Relaxed point defects in ZrSi2O6 (C2/c)

Each is one defect in a periodic cell, named by the atoms that it adds and removes. Nearby atoms may have rearranged, and its site needn't be the most stable one. Unless it was free, the lattice is the bulk crystal's, which may come from another functional.

One interstitial P atom (O48PSi16Zr8, charge -2, atomic moments summing to 0.5 μB), loosely relaxed in r2SCAN:
73
Lattice="-9.9006 0 0.0098 -1.7624 9.2017 5.076 1.7624 9.2017 -5.076" pbc="T T T"
O -4.382 9.27 -4.882
O -6.789 8.966 -4.501
P -8.572 7.316 -3.809
Si -1.815 8.641 -3.837
Si -5.393 8.654 -3.76
Zr -8.561 10.056 -3.798
O -7.074 11.46 -3.797
O -5.013 7.089 -3.574
O -0.438 9.009 -3.088
O -2.852 9.195 -2.701
O -0.596 4.589 -2.336
O -5.501 9.328 -2.296
O -0.613 13.56 -2.341
O -3.085 5.203 -1.856
O -3.094 14.274 -1.852
O -8.049 9.815 -1.729
Zr -9.396 8.075 -1.415
O -3.042 11.417 -1.383
Zr -4.46 3.511 -1.33
Si -1.544 5.359 -1.258
Si -1.531 14.423 -1.325
Si -7.443 14.541 -1.299
O -5.946 2.239 -1.189
Si -7.455 5.215 -1.223
Si -2.563 9.878 -1.247
Si -6.511 9.955 -1.188
Zr -4.514 12.701 -1.223
O -7.924 6.725 -1.078
O -1.087 6.88 -1.139
O -6.034 11.476 -0.932
O -5.891 5.082 -0.696
O -1.024 9.739 -0.69
O -5.898 14.401 -0.705
O -8.364 4.336 -0.211
O -8.384 13.773 -0.215
O -3.486 9.16 -0.133
O -1.5 4.667 0.197
O -6.41 9.125 0.197
O -1.476 13.782 0.162
O -3.95 3.943 0.665
O -8.912 8.574 0.701
O -3.947 13.247 0.732
O -3.894 6.881 1.031
O -3.934 16.276 1.015
O -8.851 11.535 1.086
O -1.868 2.293 1.245
Si -2.393 3.78 1.228
Si -8.343 13.053 1.234
Si -8.341 3.758 1.296
Zr -5.373 5.606 1.265
Si -7.383 8.392 1.271
Si -3.368 8.39 1.286
Zr -10.326 10.172 1.28
Si -2.396 13.06 1.296
Zr -5.366 14.94 1.254
O -6.849 6.882 1.505
O -1.89 11.543 1.457
O -1.838 8.576 1.85
O -6.791 13.252 1.79
O -6.788 3.94 1.861
O -9.246 4.633 2.327
O -4.348 9.103 2.369
O -9.263 13.785 2.362
O -7.276 9.139 2.703
O -9.734 9.745 3.248
O -4.714 11.47 3.466
O -2.844 6.737 3.614
O -9.674 6.857 3.651
Si -4.237 9.951 3.742
Si -8.193 9.902 3.794
Zr -11.253 8.06 3.968
O -2.695 9.816 4.273
O -5.246 9.343 4.862

One interstitial P atom (O48PSi16Zr8, atomic moments summing to 0.6 μB), loosely relaxed in r2SCAN:
73
Lattice="-9.9006 0 0.0098 -1.7624 9.2017 5.076 1.7624 9.2017 -5.076" pbc="T T T"
O -4.658 9.333 -4.842
O -7.054 8.611 -4.254
Si -1.679 8.503 -3.841
Zr 1.257 10.299 -3.769
O -7.01 11.381 -3.848
Si -5.447 8.564 -3.684
O -4.997 7.032 -3.597
O -0.138 11.623 -3.645
O -0.183 8.756 -3.213
O -2.669 9.175 -2.744
O -0.584 4.629 -2.327
O -0.625 13.775 -2.304
O -5.492 9.249 -2.244
O -3.143 14.331 -1.85
O -3.086 5.18 -1.846
O -8.027 9.727 -1.799
O -2.991 11.435 -1.471
Zr -4.458 3.51 -1.285
Si -1.556 5.371 -1.254
Zr -9.398 8.052 -1.291
Si -2.51 9.903 -1.3
Zr -4.489 12.682 -1.253
Si -7.443 14.475 -1.331
Si -1.61 14.613 -1.317
O -5.988 2.271 -1.155
Si -7.478 5.15 -1.227
O -1.103 6.907 -1.152
Si -6.508 9.931 -1.169
O -8.043 6.636 -1.054
O -6.037 11.459 -0.987
O -5.918 5.093 -0.699
O -0.96 9.762 -0.748
O -5.903 14.371 -0.731
O -8.373 4.23 -0.247
O -3.46 9.221 -0.186
O -8.368 13.73 -0.218
O -1.491 4.698 0.213
O -6.455 9.151 0.24
O -1.497 14.062 0.213
O -3.962 4.014 0.704
O -8.944 8.586 0.72
O -3.924 13.238 0.704
O -3.945 6.944 0.978
O -3.857 16.158 1.049
O -8.788 11.491 1.098
P -9.746 16.28 1.109
Si -3.397 8.442 1.232
Zr -0.439 10.244 1.238
Si -8.303 13.018 1.233
Zr -5.346 14.865 1.236
Si -8.301 3.714 1.274
Si -2.428 3.936 1.295
Zr -5.412 5.661 1.257
Si -7.416 8.42 1.33
Si -2.371 13.171 1.273
O -1.809 11.667 1.352
O -6.908 6.905 1.532
O -6.769 3.928 1.833
O -1.847 8.61 1.778
O -6.766 13.221 1.808
O -9.256 4.52 2.312
O -4.327 9.196 2.333
O -9.264 13.774 2.329
O -7.357 9.156 2.766
O -9.833 9.787 3.276
O -9.706 6.793 3.554
O -3.016 6.952 3.58
O -4.713 11.448 3.614
Zr -1.318 8.051 3.778
Si -4.25 9.909 3.774
Si -8.285 9.96 3.818
O -2.713 9.754 4.396
O -5.239 9.23 4.871

One interstitial P atom (O48PSi16Zr8, charge +2, atomic moments summing to 0.6 μB), loosely relaxed in r2SCAN:
73
Lattice="-9.9006 0 0.0098 -1.7624 9.2017 5.076 1.7624 9.2017 -5.076" pbc="T T T"
O -4.674 9.219 -4.853
O -7.164 8.628 -4.338
Si -1.641 8.509 -3.861
Zr 1.322 10.3 -3.806
Si -5.616 8.508 -3.745
O -5.149 6.968 -3.585
O -0.187 11.548 -3.596
O -0.093 8.627 -3.269
O -2.583 9.217 -2.752
O -0.617 4.54 -2.283
O -5.561 9.244 -2.313
O -0.629 13.777 -2.289
O -3.095 5.195 -1.828
O -8.066 9.788 -1.808
O -3.122 14.384 -1.774
O -7.936 6.873 -1.509
O -3.034 11.45 -1.417
Zr -4.463 3.493 -1.256
Zr 0.402 8.176 -1.271
Si -2.533 9.92 -1.302
Zr -4.555 12.694 -1.279
Si -7.444 14.532 -1.331
Si -1.591 14.584 -1.298
Si -1.574 5.329 -1.203
Si -7.426 5.381 -1.236
Si -6.528 9.94 -1.213
O -5.982 2.246 -1.116
O -1.028 6.837 -1.096
O -6.075 11.481 -1.042
O -1.085 16.076 -1.022
O -5.895 5.184 -0.761
O -0.977 9.783 -0.724
O -5.922 14.398 -0.708
O -8.4 13.739 -0.252
O -8.387 4.571 -0.246
O -3.449 9.143 -0.214
O -1.512 4.623 0.242
O -6.454 9.21 0.222
O -1.429 13.968 0.349
O -3.992 4.002 0.737
O -8.938 8.607 0.722
O -3.972 13.235 0.703
O -8.832 2.346 1.067
O -3.871 6.914 1.148
O -3.87 16.171 1.051
Si -8.331 3.861 1.221
Si -3.391 8.455 1.24
O -8.858 11.546 1.161
Si -8.258 13.009 1.168
Si -2.449 3.86 1.322
Zr -5.39 5.665 1.27
Si -7.389 8.453 1.305
Zr -10.339 10.217 1.277
Zr -5.39 14.943 1.27
P -0.439 15.17 1.265
O -6.908 6.913 1.394
O -1.92 11.547 1.384
Si -2.522 13.009 1.374
O -6.788 4.003 1.805
O -1.843 8.61 1.825
O -6.807 13.236 1.839
O -9.35 13.968 2.192
O -9.267 4.629 2.297
O -4.327 9.207 2.325
O -7.332 9.137 2.762
O -9.803 9.783 3.269
O -9.755 6.837 3.642
O -4.704 11.482 3.583
Zr -11.183 8.177 3.818
Si -8.247 9.918 3.848
Si -4.252 9.941 3.759
O -2.715 9.79 4.354
O -5.22 9.249 4.86

One interstitial P atom (O48PSi16Zr8, charge +4, atomic moments summing to 0.7 μB), loosely relaxed in r2SCAN:
73
Lattice="-9.9006 0 0.0098 -1.7624 9.2017 5.076 1.7624 9.2017 -5.076" pbc="T T T"
O -4.699 9.225 -4.909
O -7.185 8.727 -4.37
Si -5.631 8.445 -3.851
Si -1.669 8.436 -3.884
Zr 1.111 10.102 -3.892
O -5.193 6.912 -3.692
O -0.221 11.49 -3.658
O -0.11 8.572 -3.239
O -7.233 11.622 -3.091
O -2.615 9.202 -2.8
O -5.484 9.091 -2.355
O -0.617 4.654 -2.272
O -0.633 13.681 -2.295
O -3.161 5.182 -1.788
O -3.055 14.46 -1.849
O -8.206 9.951 -1.692
P -7.504 11.282 -1.466
O -3.088 11.476 -1.5
O -8.228 6.488 -1.397
Si -2.512 9.993 -1.422
Zr -4.537 3.49 -1.302
Si -7.623 4.985 -1.288
Si -1.481 14.584 -1.256
Si -7.432 14.739 -1.254
O -5.998 2.202 -1.189
Si -1.629 5.31 -1.184
Zr 0.373 7.929 -1.212
Zr -4.328 12.987 -1.236
O -1.225 6.871 -0.989
O -5.993 11.117 -0.901
Si -5.406 9.486 -0.841
O -6.066 5.05 -0.717
O -1.078 9.743 -0.725
O -5.914 14.348 -0.7
O -3.772 9.324 -0.323
O -8.475 4.116 -0.164
O -8.433 14.027 -0.184
O -1.531 4.564 0.239
O -6.309 8.797 0.231
O -1.504 13.991 0.238
O -8.637 11.548 0.587
O -4.038 3.979 0.725
O -8.905 8.575 0.671
O -3.94 13.243 0.761
O -3.948 6.985 0.917
Si -8.326 13.092 1.135
O -3.904 16.121 1.071
Zr -5.408 5.648 1.162
Si -3.431 8.461 1.224
Zr -10.286 10.355 1.169
Si -2.496 3.83 1.307
Si -7.421 8.275 1.336
Si -2.376 13.181 1.342
Zr -5.421 14.876 1.326
Si -8.392 3.96 1.426
O -1.799 11.667 1.393
O -7.032 6.729 1.523
O -1.882 8.712 1.659
O -6.816 13.212 1.774
O -6.841 3.986 1.922
O -9.309 4.914 2.326
O -4.376 9.216 2.273
O -9.368 13.452 2.331
O -7.306 9.103 2.706
O -9.789 9.847 3.132
O -4.771 11.468 3.572
O -9.576 7.088 3.69
Zr -11.179 8.223 3.698
Si -4.311 9.948 3.712
O -2.729 6.905 3.804
Si -8.246 9.885 3.772
O -2.737 9.819 4.273
O -5.178 9.188 4.848

One interstitial N atom (NO48Si16Zr8, charge -3), loosely relaxed in r2SCAN:
73
Lattice="-9.9006 0 0.0098 -1.7624 9.2017 5.076 1.7624 9.2017 -5.076" pbc="T T T"
O -4.641 9.314 -4.758
O -7.143 8.632 -4.341
Zr 1.317 10.267 -3.874
Si -5.617 8.504 -3.743
O -0.316 11.376 -3.72
O -5.06 7.011 -3.532
O 0.182 8.382 -3.513
O -0.679 4.623 -2.286
O -1.973 8.869 -2.324
O -5.656 9.22 -2.29
O -0.928 13.366 -2.235
O -3.142 5.215 -1.791
O -8.172 9.875 -1.834
O -3.118 14.38 -1.801
O -3.167 11.342 -1.605
O 0.331 15.16 -1.519
O -8.173 7.005 -1.406
Zr 0.013 8.297 -1.419
Si -2.464 9.928 -1.256
Zr -4.549 12.769 -1.271
Si -7.765 14.712 -1.274
Zr -4.604 3.6 -1.225
Si -7.566 5.536 -1.242
Si -6.634 9.98 -1.233
Si -1.334 14.623 -1.188
Si -1.626 5.29 -1.141
O -6.078 11.484 -1.088
O -6.057 2.284 -1.041
O -1.074 6.757 -0.839
N -1.571 16.315 -0.781
O -6.012 5.325 -0.658
O -6.009 14.368 -0.672
O -0.96 10.074 -0.522
O -8.483 4.696 -0.18
O -3.444 9.239 -0.147
O -8.351 13.709 -0.114
O -6.583 9.264 0.214
O -1.642 4.481 0.268
O -1.468 13.814 0.264
Si -2.609 16.986 0.38
O -4.126 4.011 0.736
O -9.071 8.669 0.729
O -3.991 13.165 0.729
O -3.748 15.962 0.911
O -8.955 2.478 1.121
O -3.941 7.001 1.156
Zr -5.385 14.898 1.202
Si -2.609 3.697 1.334
Si -8.445 4.003 1.279
Si -7.54 8.505 1.292
Si -3.402 8.515 1.28
O -8.887 11.612 1.316
Si -2.449 13.107 1.331
Zr -5.446 5.727 1.386
Si -8.372 13.132 1.355
O -6.96 7.011 1.484
Zr -10.369 10.314 1.455
O -1.982 11.588 1.582
O -6.892 4.08 1.838
O -1.871 8.603 1.882
O -6.82 13.274 1.898
O -9.364 4.781 2.345
O -4.355 9.376 2.262
O -9.295 13.972 2.393
O -7.421 9.251 2.74
O -9.868 9.82 3.416
Si -4.273 10.007 3.745
O -4.88 11.498 3.68
O -9.357 7.14 3.849
Zr -1.37 7.974 3.856
Si -8.309 9.946 3.911
O -2.709 9.899 4.278
O -5.12 9.091 4.785

One interstitial N atom (NO48Si16Zr8, charge +1, atomic moments summing to 1.5 μB), loosely relaxed in r2SCAN:
73
Lattice="-9.9006 0 0.0098 -1.7624 9.2017 5.076 1.7624 9.2017 -5.076" pbc="T T T"
O -4.599 9.292 -4.839
O -7.062 8.786 -4.336
Si -1.64 8.524 -3.82
Zr -8.575 10.309 -3.762
Si -5.542 8.583 -3.722
O -0.221 11.529 -3.674
O -5.087 7.044 -3.593
O -0.112 8.686 -3.208
O -2.609 9.221 -2.724
O -0.615 4.604 -2.362
O -0.595 13.747 -2.376
O -5.516 9.301 -2.279
O -3.092 5.233 -1.842
O -8.057 9.803 -1.791
O -3.134 14.296 -1.836
O -7.941 6.908 -1.468
O -3.07 11.448 -1.406
Zr -4.481 3.571 -1.319
Si -1.547 5.349 -1.261
Si -7.449 5.38 -1.327
Si -2.543 9.929 -1.275
Zr -4.598 12.706 -1.26
Si -1.631 14.223 -1.274
Si -7.466 14.566 -1.313
Zr -9.46 8.142 -1.243
Si -6.527 9.955 -1.19
O -5.986 2.315 -1.115
O -1.046 6.866 -1.089
O -6.114 11.5 -1.006
O -1.192 15.882 -0.994
O -5.904 5.233 -0.743
O -0.985 9.827 -0.708
O -5.926 14.44 -0.73
O -8.394 4.646 -0.232
O -3.442 9.148 -0.176
O -8.422 13.821 -0.236
O -1.487 4.608 0.172
O -6.448 9.198 0.229
O -1.5 13.602 0.183
N -0.737 16.153 0.207
O -3.989 4.032 0.686
O -4.017 13.211 0.721
O -8.942 8.635 0.757
O -8.896 2.42 1.082
O -8.867 11.595 1.079
O -3.858 16.189 1.062
Si -8.364 3.931 1.212
Si -2.444 3.85 1.225
Zr -5.418 5.676 1.246
O -3.882 6.927 1.182
Zr -0.437 10.315 1.242
Si -8.344 13.117 1.218
Si -7.394 8.475 1.328
Si -3.383 8.458 1.278
Si -2.504 12.987 1.334
Zr -5.382 14.944 1.254
O -6.907 6.946 1.479
O -2.023 11.466 1.534
O -6.824 4.018 1.814
O -6.798 13.265 1.785
O -1.834 8.601 1.868
O -9.292 4.695 2.303
O -9.282 13.866 2.305
O -4.324 9.211 2.361
O -7.305 9.208 2.764
O -9.763 9.838 3.285
O -4.735 11.494 3.608
O -9.76 6.889 3.652
Zr -11.058 8.321 3.825
Si -4.26 9.965 3.785
Si -8.198 9.985 3.862
O -2.719 9.758 4.376
O -5.208 9.251 4.89

One interstitial N atom (NO48Si16Zr8, charge +3), loosely relaxed in r2SCAN:
73
Lattice="-9.9006 0 0.0098 -1.7624 9.2017 5.076 1.7624 9.2017 -5.076" pbc="T T T"
O -4.391 9.082 -4.77
O -7.049 8.729 -4.425
Si -2.71 8.714 -4.28
Zr -8.459 10.5 -3.897
O 0.391 7.879 -3.739
Si -5.639 8.393 -3.694
O -5.245 6.864 -3.585
O -0.051 11.712 -3.575
O -2.507 9.271 -2.798
O -0.623 4.54 -2.34
O -5.547 9.192 -2.315
O -0.559 14.02 -2.314
O -8.098 9.766 -1.955
O -3.089 5.237 -1.842
O -3.106 14.374 -1.741
O -7.867 6.98 -1.463
O -3.042 11.447 -1.441
Si -7.398 5.435 -1.3
Si -1.536 5.365 -1.283
O -1.006 6.895 -1.267
Si -6.564 9.93 -1.271
Si -2.499 9.941 -1.319
Zr -4.57 12.693 -1.277
Si -7.532 14.429 -1.295
Zr -4.466 3.574 -1.215
Zr -9.418 8.138 -1.155
O -6.102 11.459 -1.155
Si -1.604 14.331 -1.142
O -5.924 2.218 -0.933
O -5.867 5.233 -0.702
O -0.936 9.818 -0.749
O -5.991 14.326 -0.719
O -1.155 15.949 -0.534
O -8.385 4.781 -0.192
O -3.398 9.134 -0.238
O -8.457 13.68 -0.2
O -1.458 4.778 0.217
O -6.546 9.235 0.177
O -1.489 13.474 0.197
O -4.025 13.195 0.73
O -3.919 4.07 0.764
O -8.972 8.562 0.791
N -1.664 16.047 0.825
O -4.314 16.334 0.77
O -8.716 2.433 0.903
Si -8.303 3.981 1.197
O -3.869 6.969 1.202
Si -3.39 8.498 1.24
O -8.898 11.539 1.24
Si -2.364 4.026 1.321
Zr -5.366 5.696 1.307
Si -7.388 8.459 1.318
Zr -0.48 10.287 1.27
Si -8.38 13.068 1.292
Zr -5.468 14.784 1.262
Si -2.518 12.924 1.357
O -6.875 6.953 1.472
O -2.079 11.386 1.572
O -6.783 4.065 1.825
O -1.84 8.591 1.865
O -6.832 13.181 1.869
O -9.327 4.553 2.316
O -4.319 9.288 2.31
O -9.285 13.91 2.34
O -7.295 9.185 2.763
O -9.75 9.738 3.358
O -4.648 11.603 3.587
O -9.854 6.755 3.665
Si -4.256 10.054 3.726
Zr -11.118 8.203 3.788
Si -8.192 9.944 3.852
O -2.754 9.759 4.386
O -5.309 9.428 4.805

One interstitial N atom (NO48Si16Zr8, charge -2, atomic moments summing to 0.7 μB), loosely relaxed in r2SCAN:
73
Lattice="-9.9006 0 0.0098 -1.7624 9.2017 5.076 1.7624 9.2017 -5.076" pbc="T T T"
O -4.652 9.229 -4.769
O -7.238 8.645 -4.234
Si -5.631 8.308 -3.76
Si -1.667 8.494 -3.823
Zr -8.553 10.273 -3.812
O -0.182 11.557 -3.675
O -0.12 8.605 -3.243
O -4.982 7.083 -2.834
O -2.573 9.216 -2.689
O -7.487 13.635 -2.618
O -0.637 4.615 -2.352
O -5.649 9.36 -2.423
O -0.658 13.768 -2.36
O -3.14 5.187 -1.883
O -8.122 9.826 -1.77
O -3.11 14.379 -1.805
O -7.999 6.868 -1.418
O -3.056 11.425 -1.374
Zr -4.495 3.552 -1.346
Si -7.483 5.344 -1.281
Si -1.62 5.357 -1.292
Zr 0.406 8.156 -1.253
Si -7.499 14.674 -1.272
Si -6.547 9.936 -1.24
Si -2.541 9.912 -1.236
Zr -4.58 12.715 -1.226
Si -1.564 14.488 -1.225
O -5.95 2.218 -1.107
O -1.102 6.877 -1.127
O -6.06 11.451 -0.966
O -1.002 15.978 -0.986
O -5.893 14.347 -0.801
O -5.943 5.157 -0.714
O -0.996 9.788 -0.649
O -8.478 13.739 -0.275
O -8.412 4.624 -0.159
O -3.447 9.135 -0.136
N -7.46 16.085 0.033
O -1.545 4.644 0.164
O -6.484 9.167 0.196
O -1.53 13.705 0.191
O -3.999 3.996 0.675
O -8.952 8.626 0.75
O -4.042 13.209 0.738
O -8.841 2.341 1.003
O -3.986 16.203 1.013
O -3.888 6.902 1.154
O -8.947 11.564 1.155
Si -8.426 13.09 1.198
Zr -5.616 15.052 1.177
Si -8.35 3.855 1.276
Si -2.454 3.87 1.263
Zr -5.401 5.628 1.28
Si -7.41 8.443 1.317
Si -3.372 8.422 1.319
Si -2.512 13.041 1.306
Zr -0.501 10.227 1.375
O -6.891 6.921 1.451
O -2.004 11.519 1.525
O -6.776 3.961 1.808
O -6.875 13.259 1.767
O -1.852 8.591 1.912
O -9.322 13.862 2.328
O -4.355 9.165 2.379
O -7.335 9.128 2.782
O -9.882 6.719 2.887
O -9.784 9.728 3.349
O -4.754 11.462 3.578
Si -4.244 9.94 3.797
Zr -11.04 7.935 3.945
Si -8.232 9.892 3.916
O -2.715 9.773 4.367
O -5.226 9.275 4.911

One interstitial N atom (NO48Si16Zr8, charge +2, atomic moments summing to 0.7 μB), loosely relaxed in r2SCAN:
73
Lattice="-9.9006 0 0.0098 -1.7624 9.2017 5.076 1.7624 9.2017 -5.076" pbc="T T T"
O -4.644 9.12 -4.851
O -7.15 8.611 -4.384
O -2.299 7.164 -3.892
Si -5.624 8.406 -3.769
Si -1.685 8.653 -3.819
Zr -8.52 10.246 -3.806
O -0.164 11.464 -3.803
O -5.229 6.855 -3.64
O -0.126 8.654 -3.241
O -2.545 9.546 -2.761
O -0.617 4.646 -2.331
O -5.537 9.095 -2.319
O -0.594 13.492 -2.312
O -3.092 5.236 -1.79
O -8.015 9.768 -1.814
O -3.094 14.203 -1.826
O -7.931 6.884 -1.432
O -2.674 11.784 -1.384
Zr -4.487 3.534 -1.275
Si -7.436 5.357 -1.278
Si -2.385 10.123 -1.279
Si -1.842 13.278 -1.345
Si -7.524 14.51 -1.316
Si -1.547 5.39 -1.218
Zr -9.433 8.132 -1.244
Si -6.475 9.818 -1.22
Zr -4.744 12.827 -1.238
O -1.068 6.917 -1.068
O -5.933 11.336 -1.064
O -5.929 2.218 -1.022
O -5.895 5.198 -0.687
O -0.866 9.914 -0.719
O -5.961 14.416 -0.718
O -1.037 16.157 -0.511
O -8.402 4.621 -0.204
O -3.401 9.464 -0.21
O -8.426 13.785 -0.196
O -1.443 4.665 0.225
O -6.421 9.106 0.22
O -1.467 13.503 0.208
N -1.388 15.743 0.532
O -3.939 4.026 0.704
O -3.994 13.215 0.735
O -8.926 8.61 0.764
O -8.816 2.329 1.042
O -3.93 7.083 0.996
O -8.809 11.578 1.128
Si -2.383 3.795 1.195
Si -8.342 3.859 1.21
Si -3.401 8.598 1.18
Zr -5.33 5.706 1.269
Si -7.377 8.413 1.335
Zr -10.274 10.327 1.282
Si -8.323 13.112 1.264
Zr -5.386 14.934 1.333
Si -2.497 12.967 1.412
O -6.897 6.883 1.518
O -1.994 11.451 1.61
O -6.809 3.994 1.828
O -1.848 8.621 1.793
O -6.774 13.231 1.822
O -4.322 9.293 2.311
O -9.29 4.532 2.352
O -9.265 13.842 2.354
O -7.283 9.16 2.763
O -9.734 9.801 3.292
O -9.821 6.813 3.562
O -4.674 11.545 3.613
Zr -11.061 8.301 3.725
Si -4.233 10.002 3.758
Si -8.164 9.899 3.891
O -2.694 9.725 4.329
O -5.203 9.281 4.847

One interstitial N atom (NO96Si32Zr16, charge -1), relaxed in r2SCAN:
145
Lattice="11.663 0 -5.0858 8.1382 -9.2017 5.0661 -8.1382 -9.2017 -5.0661" pbc="T T T"
O 4.555 -9.793 -9.434
Zr 3.089 -8.121 -8.805
O 1.667 -9.837 -8.39
O -0.832 -9.246 -7.807
O 6.307 -9.348 -7.367
N 3.884 -8.866 -7
O 8.562 -13.211 -6.893
O 8.587 -4.002 -6.896
O 2.766 -8.001 -6.692
O 3.654 -11.582 -6.493
O 8.721 -6.925 -6.543
Si 4.174 -13.076 -6.374
Zr 2.229 -10.147 -6.377
Si -0.838 -8.544 -6.353
Si 9.19 -8.456 -6.373
Zr 7.151 -14.882 -6.345
Si 5.399 -8.59 -6.256
Zr 7.201 -5.67 -6.348
O 0.721 -11.513 -6.172
O 5.815 -7.041 -6.123
O 5.728 -13.218 -5.795
O 5.757 -4.036 -5.791
O 0.634 -8.705 -5.675
O 3.265 -13.873 -5.286
O -1.809 -9.26 -5.267
O 8.24 -9.164 -5.26
O 3.271 -4.611 -5.278
O 10.163 -13.746 -4.864
O 10.184 -4.609 -4.873
O 5.37 -9.257 -4.782
O -4.646 -9.203 -4.85
O 7.67 -14.357 -4.377
O 12.643 -9.798 -4.357
O 2.791 -9.733 -4.353
O 7.703 -5.192 -4.353
O 7.753 -2.254 -4.051
O 12.744 -16.049 -4.015
O 7.766 -11.441 -4.01
O 12.733 -6.855 -4.012
Si 13.238 -14.538 -3.853
O -2.112 -11.484 -3.945
O 2.817 -6.834 -3.929
Si 13.23 -5.328 -3.854
Si 8.264 -0.733 -3.864
O 9.645 -16.067 -3.772
Si 3.337 -14.559 -3.835
Si 9.218 -14.543 -3.807
Zr 6.267 -12.726 -3.818
Si -5.579 -9.967 -3.764
Si -1.633 -9.952 -3.818
Si 4.31 -9.939 -3.752
Si 8.285 -9.928 -3.836
Zr 1.334 -8.13 -3.816
Zr 11.24 -8.126 -3.8
Si -0.665 -5.336 -3.758
Si 3.325 -5.318 -3.827
Si 9.243 -5.327 -3.762
Zr 6.286 -3.529 -3.802
O -5.12 -11.509 -3.669
O 4.756 -11.48 -3.576
O -0.172 -6.856 -3.586
O 9.743 -6.853 -3.606
O 4.776 -2.263 -3.601
O 4.877 -14.406 -3.253
O 9.83 -9.802 -3.255
O 4.872 -5.189 -3.253
O -0.089 -9.794 -3.244
O 12.298 -13.799 -2.752
O 12.286 -4.609 -2.753
O 2.395 -13.816 -2.738
O -2.549 -9.206 -2.709
O 7.357 -9.205 -2.721
O 2.39 -4.551 -2.748
O -0.611 -13.789 -2.324
O 9.288 -13.841 -2.348
O 4.364 -9.209 -2.308
O 14.239 -9.207 -2.334
O -0.596 -4.591 -2.328
O 9.3 -4.6 -2.328
O 6.812 -13.228 -1.827
O 1.864 -8.618 -1.813
O 11.758 -8.622 -1.814
O 6.822 -4.006 -1.821
O 6.835 -16.208 -1.454
O 11.859 -11.558 -1.457
O 1.954 -11.55 -1.47
O 6.916 -6.948 -1.458
O 16.784 -6.941 -1.503
O 1.952 -2.326 -1.443
Zr 5.398 -14.883 -1.265
Si 2.457 -13.071 -1.307
Si 12.355 -13.085 -1.31
Zr 0.459 -10.274 -1.27
Zr 10.352 -10.294 -1.265
Si 7.412 -8.47 -1.289
Si 17.303 -8.457 -1.298
Zr 5.413 -5.678 -1.276
Si 2.455 -3.846 -1.298
Si 3.403 -17.673 -1.217
Si -1.559 -13.053 -1.229
Si 8.357 -13.1 -1.25
Si 3.405 -8.469 -1.23
Si 13.3 -8.479 -1.229
Si -1.535 -3.866 -1.221
Si 8.373 -3.824 -1.237
O 3.888 -16.143 -1.064
O 8.862 -11.576 -1.092
O -1.056 -11.529 -1.083
O 13.79 -6.955 -1.074
O 3.913 -6.947 -1.069
O -1.044 -2.347 -1.057
O 3.998 -13.204 -0.719
O -0.936 -8.607 -0.702
O 8.953 -8.619 -0.709
O 4.002 -4.017 -0.73
O 1.516 -13.787 -0.198
O 6.465 -9.192 -0.188
O 16.32 -9.181 -0.226
O 1.514 -4.601 -0.209
O 8.414 -13.822 0.194
O 3.46 -9.192 0.215
O 13.355 -9.212 0.206
O 8.416 -4.57 0.203
O 5.931 -14.39 0.724
O 10.873 -9.808 0.723
O 5.94 -5.201 0.714
O 6.024 -11.448 1.079
O 10.985 -6.886 1.101
Zr 4.528 -12.72 1.268
Si 2.521 -9.93 1.311
Si 6.523 -9.924 1.252
Si 12.415 -9.943 1.308
Zr 9.468 -8.136 1.285
Si 7.485 -5.312 1.299
Zr 4.527 -3.556 1.264
O 3.027 -11.451 1.466
O 7.994 -6.833 1.459
O 3.12 -14.384 1.823
O 8.064 -9.787 1.83
O 3.11 -5.206 1.814
O 5.574 -9.198 2.345
O 12.477 -9.199 2.739
O 10.001 -8.611 3.267
Zr 8.579 -10.253 3.845
O 7.175 -8.619 4.359
